Relaxed structures: C2/c Cu6Sn5(001) on P4/mmm FePt(100)

1 cell of Cu6Sn5(001) on 4 of FePt(100), with [110] along [021]; the film is strained by +2.5% and −0.3% in the plane and −1.0% along its normal. The learned potential PET-MAD placed the film on the substrate, for up to three pairs of terminations. DFT then relaxed up to 6 Å on each side of the interface, with the rest of the substrate held and the rest of the film rigid, and the same atoms of each slab alone.

The interface (18 Cu, 20 Fe, 20 Pt and 15 Sn atoms), relaxed in r2SCAN+rVV10:
73
Lattice="5.4544 3.7091 0 -5.4544 3.7091 0 0 0 40.32" pbc="T T F"
Pt -1.364 1.855 6.752
Pt 1.364 1.855 6.752
Pt -1.364 5.564 6.752
Pt 1.364 5.564 6.752
Fe 0 0 8.115
Fe -2.727 3.709 8.115
Fe 0 3.709 8.115
Fe 2.727 3.709 8.115
Pt -1.364 1.855 9.479
Pt 1.364 1.855 9.479
Pt -1.364 5.564 9.479
Pt 1.364 5.564 9.479
Fe 0 0 10.842
Fe -2.727 3.709 10.842
Fe 0 3.709 10.842
Fe 2.727 3.709 10.842
Pt -1.364 1.855 12.206
Pt 1.364 1.855 12.206
Pt -1.364 5.564 12.206
Pt 1.364 5.564 12.206
Fe 0 0 13.57
Fe -2.727 3.709 13.57
Fe 0 3.709 13.57
Fe 2.727 3.709 13.57
Pt -1.365 1.857 14.915
Pt 1.362 1.85 14.918
Pt -1.365 5.564 14.918
Pt 1.363 5.567 14.923
Fe 2.71 3.707 16.239
Fe -0.001 0.002 16.25
Fe -2.718 3.709 16.264
Fe -0.006 3.71 16.255
Pt -1.37 1.83 17.646
Pt 1.343 1.852 17.647
Pt -1.361 5.572 17.636
Pt 1.364 5.581 17.644
Fe -2.707 3.749 18.914
Fe -0.103 3.673 18.87
Fe 2.834 3.66 18.866
Fe 5.379 3.733 19.019
Cu 1.283 1.966 20.188
Cu -1.539 5.585 20.253
Sn 1.547 5.384 20.355
Cu 4.045 4.23 21.192
Sn -1.018 3.227 21.385
Cu -0.138 5.945 22.192
Sn -4.135 4.489 22.419
Cu 2.4 5.7 22.811
Sn 3.362 3.225 23.56
Cu -0.808 1.919 23.828
Sn 0.435 4.37 24.127
Cu 1.469 1.896 24.87
Sn -2.937 3.124 25.2
Cu -1.62 5.448 25.773
Sn -0.453 0.455 26.223
Cu -0.443 3.123 26.223
Cu 0.722 5.455 26.675
Sn 2.05 3.106 27.256
Cu -2.358 1.897 27.578
Sn -1.311 4.411 28.346
Cu -0.084 1.928 28.627
Sn -4.272 3.18 28.867
Cu 2.201 1.928 29.676
Sn 3.231 4.41 29.993
Cu -0.88 5.86 30.55
Cu 0.302 0.737 30.938
Sn 0.236 3.447 30.968
Cu 1.461 5.864 31.398
Sn -2.606 4.502 32.188
Cu -1.653 1.947 32.299
Cu 0.711 1.963 33.091
Sn -0.48 6.882 33.196
Sn 1.91 4.252 33.538

The strained slab of C2/c Cu6Sn5(001) alone (18 Cu and 15 Sn atoms), relaxed in r2SCAN+rVV10:
33
Lattice="5.4544 3.7091 0 -5.4544 3.7091 0 0 0 26.88" pbc="T T F"
Sn 2.013 4.486 6.737
Cu 3.147 2.16 7.728
Sn -1.31 3.33 7.682
Cu 4.331 4.377 8.028
Cu 0.089 5.637 8.28
Sn -4.077 4.201 8.798
Cu 1.105 3.075 8.883
Cu 2.378 5.501 9.372
Sn 3.54 3.155 10.171
Cu -0.79 1.98 10.349
Sn 0.276 4.553 10.773
Cu 1.459 1.896 11.361
Sn -2.955 3.111 11.699
Cu -1.643 5.459 12.369
Sn -0.476 0.466 12.818
Cu -0.466 3.134 12.818
Cu 0.699 5.466 13.27
Sn 2.027 3.117 13.851
Cu -2.381 1.908 14.174
Sn -1.334 4.422 14.941
Cu -0.107 1.939 15.222
Sn -4.295 3.191 15.463
Cu 2.178 1.939 16.271
Sn 3.208 4.421 16.588
Cu -0.902 5.871 17.145
Cu 0.279 0.748 17.533
Sn 0.213 3.458 17.564
Cu 1.438 5.875 17.993
Sn -2.629 4.513 18.784
Cu -1.676 1.958 18.894
Cu 0.689 1.974 19.686
Sn -0.503 6.893 19.791
Sn 1.887 4.263 20.133

The interface (18 Cu, 20 Fe, 20 Pt and 15 Sn atoms), relaxed in r2SCAN+rVV10:
73
Lattice="5.4544 3.7091 0 -5.4544 3.7091 0 0 0 40.32" pbc="T T F"
Fe 0 0 6.708
Fe -2.727 3.709 6.708
Fe 0 3.709 6.708
Fe 2.727 3.709 6.708
Pt -1.364 1.855 8.071
Pt 1.364 1.855 8.071
Pt -1.364 5.564 8.071
Pt 1.364 5.564 8.071
Fe 0 0 9.435
Fe -2.727 3.709 9.435
Fe 0 3.709 9.435
Fe 2.727 3.709 9.435
Pt -1.364 1.855 10.798
Pt 1.364 1.855 10.798
Pt -1.364 5.564 10.798
Pt 1.364 5.564 10.798
Fe 0 0 12.162
Fe -2.727 3.709 12.162
Fe 0 3.709 12.162
Fe 2.727 3.709 12.162
Pt -1.364 1.855 13.526
Pt 1.364 1.855 13.526
Pt -1.364 5.564 13.526
Pt 1.364 5.564 13.526
Fe -2.71 3.709 14.814
Fe 0.005 3.711 14.892
Fe 2.722 3.708 14.893
Fe 5.447 3.707 14.857
Pt -1.362 1.838 16.245
Pt 1.372 1.828 16.219
Pt 1.373 5.592 16.235
Pt -1.361 5.581 16.268
Fe -2.71 3.713 17.487
Fe 0.131 3.715 17.496
Fe 5.316 3.702 17.616
Fe 2.761 3.702 17.785
Pt 1.396 1.675 18.93
Pt -1.356 2.065 18.984
Pt 1.386 5.763 18.972
Pt -1.374 5.289 19.067
Cu 5.089 3.716 20.162
Sn 0.512 3.656 20.328
Cu -3.317 3.85 20.784
Cu 2.974 2.547 21.24
Sn 3.184 5.249 21.446
Cu -1.266 4.169 22.092
Sn 0.208 6.415 22.447
Cu 1.215 3.889 22.827
Sn -3.253 5.11 23.512
Cu 3.488 3.812 23.821
Sn -0.739 2.592 24.104
Cu -5.142 3.826 24.881
Sn 1.369 5.042 25.203
Cu -2.763 3.661 25.765
Cu -1.587 1.336 26.214
Sn -1.597 6.086 26.214
Cu -0.422 3.668 26.666
Sn 0.906 1.319 27.247
Cu 1.953 3.819 27.57
Sn -2.455 2.624 28.337
Cu 4.227 3.85 28.618
Sn 0.039 5.102 28.859
Cu -4.397 3.85 29.668
Sn 2.087 2.623 29.985
Cu -2.023 4.072 30.541
Cu -0.841 6.368 30.929
Sn -0.907 1.66 30.96
Cu 0.317 4.077 31.389
Sn -3.75 2.714 32.18
Cu 2.657 3.869 32.29
Cu 5.022 3.885 33.082
Sn -1.624 5.094 33.187
Sn 0.766 2.465 33.529

The interface (18 Cu, 20 Fe, 20 Pt and 15 Sn atoms), relaxed in r2SCAN+rVV10:
73
Lattice="5.4544 3.7091 0 -5.4544 3.7091 0 0 0 40.32" pbc="T T F"
Pt -1.364 1.855 6.652
Pt 1.364 1.855 6.652
Pt -1.364 5.564 6.652
Pt 1.364 5.564 6.652
Fe 0 0 8.015
Fe -2.727 3.709 8.015
Fe 0 3.709 8.015
Fe 2.727 3.709 8.015
Pt -1.364 1.855 9.379
Pt 1.364 1.855 9.379
Pt -1.364 5.564 9.379
Pt 1.364 5.564 9.379
Fe 0 0 10.743
Fe -2.727 3.709 10.743
Fe 0 3.709 10.743
Fe 2.727 3.709 10.743
Pt -1.364 1.855 12.106
Pt 1.364 1.855 12.106
Pt -1.364 5.564 12.106
Pt 1.364 5.564 12.106
Fe 0 0 13.47
Fe -2.727 3.709 13.47
Fe 0 3.709 13.47
Fe 2.727 3.709 13.47
Pt -1.367 1.852 14.82
Pt 1.361 1.859 14.824
Pt -1.368 5.568 14.818
Pt 1.361 5.558 14.816
Fe -2.742 3.709 16.13
Fe 0 3.707 16.153
Fe 2.742 3.705 16.178
Fe 5.433 3.705 16.157
Pt -1.36 1.872 17.541
Pt 1.361 1.859 17.549
Pt 1.346 5.562 17.536
Pt -1.374 5.519 17.561
Fe -2.645 3.652 18.747
Fe 5.358 3.673 18.729
Fe 2.725 3.742 18.816
Fe -0.003 3.737 18.9
Cu -1.479 1.898 20.146
Cu 1.352 5.707 20.079
Sn 1.501 1.643 20.297
Sn 4.313 3.089 21.139
Cu -0.183 2.025 22.171
Sn 0.92 4.45 22.215
Cu 2.267 2.12 22.83
Sn -2.106 3.416 23.155
Cu 3.415 4.447 23.284
Cu -0.883 5.831 23.731
Sn 0.475 0.705 24.317
Cu 1.516 5.662 24.601
Sn 2.566 3.15 25.395
Cu -1.656 1.898 25.644
Sn -0.428 4.393 25.924
Cu 0.619 1.863 26.693
Sn -3.779 3.073 27.016
Cu -2.46 5.421 27.599
Cu -1.283 3.096 28.048
Sn 4.161 4.136 28.048
Cu -0.118 5.428 28.5
Sn 1.232 3.126 29.085
Cu 2.255 5.566 29.421
Sn -2.124 4.343 30.212
Cu -0.914 1.938 30.413
Sn 0.322 6.917 30.621
Cu 1.373 1.958 31.434
Sn 2.451 4.481 31.963
Cu -1.769 5.858 32.37
Cu -0.505 0.732 32.742
Sn -0.515 3.387 32.84
Cu 0.55 5.822 33.043
Sn -3.458 4.18 33.66

The strained slab of C2/c Cu6Sn5(001) alone (18 Cu and 15 Sn atoms), relaxed in r2SCAN+rVV10:
33
Lattice="5.4544 3.7091 0 -5.4544 3.7091 0 0 0 26.88" pbc="T T F"
Sn -3.478 4.404 6.726
Sn 3.954 3.131 7.366
Cu -2.58 1.903 7.53
Cu -0.155 1.649 8.252
Sn 0.846 4.107 8.296
Cu 0.909 6.709 8.694
Cu 2.155 1.921 9.262
Sn -1.962 3.294 9.644
Cu 3.283 4.319 9.723
Cu -0.958 5.736 10.091
Sn 0.307 0.682 10.806
Cu 1.419 5.57 10.999
Sn 2.446 3.045 11.78
Cu -1.768 1.857 12.085
Sn -0.54 4.352 12.365
Cu 0.506 1.822 13.134
Sn -3.892 3.032 13.457
Cu -2.572 5.38 14.04
Cu -1.395 3.055 14.489
Sn 4.049 4.096 14.489
Cu -0.231 5.387 14.941
Sn 1.12 3.085 15.526
Cu 2.143 5.526 15.862
Sn -2.236 4.302 16.652
Cu -1.026 1.897 16.854
Sn 0.209 6.876 17.062
Cu 1.261 1.917 17.875
Sn 2.339 4.44 18.403
Cu -1.881 5.817 18.811
Cu -0.617 0.691 19.183
Sn -0.627 3.347 19.281
Cu 0.438 5.781 19.484
Sn -3.57 4.139 20.101
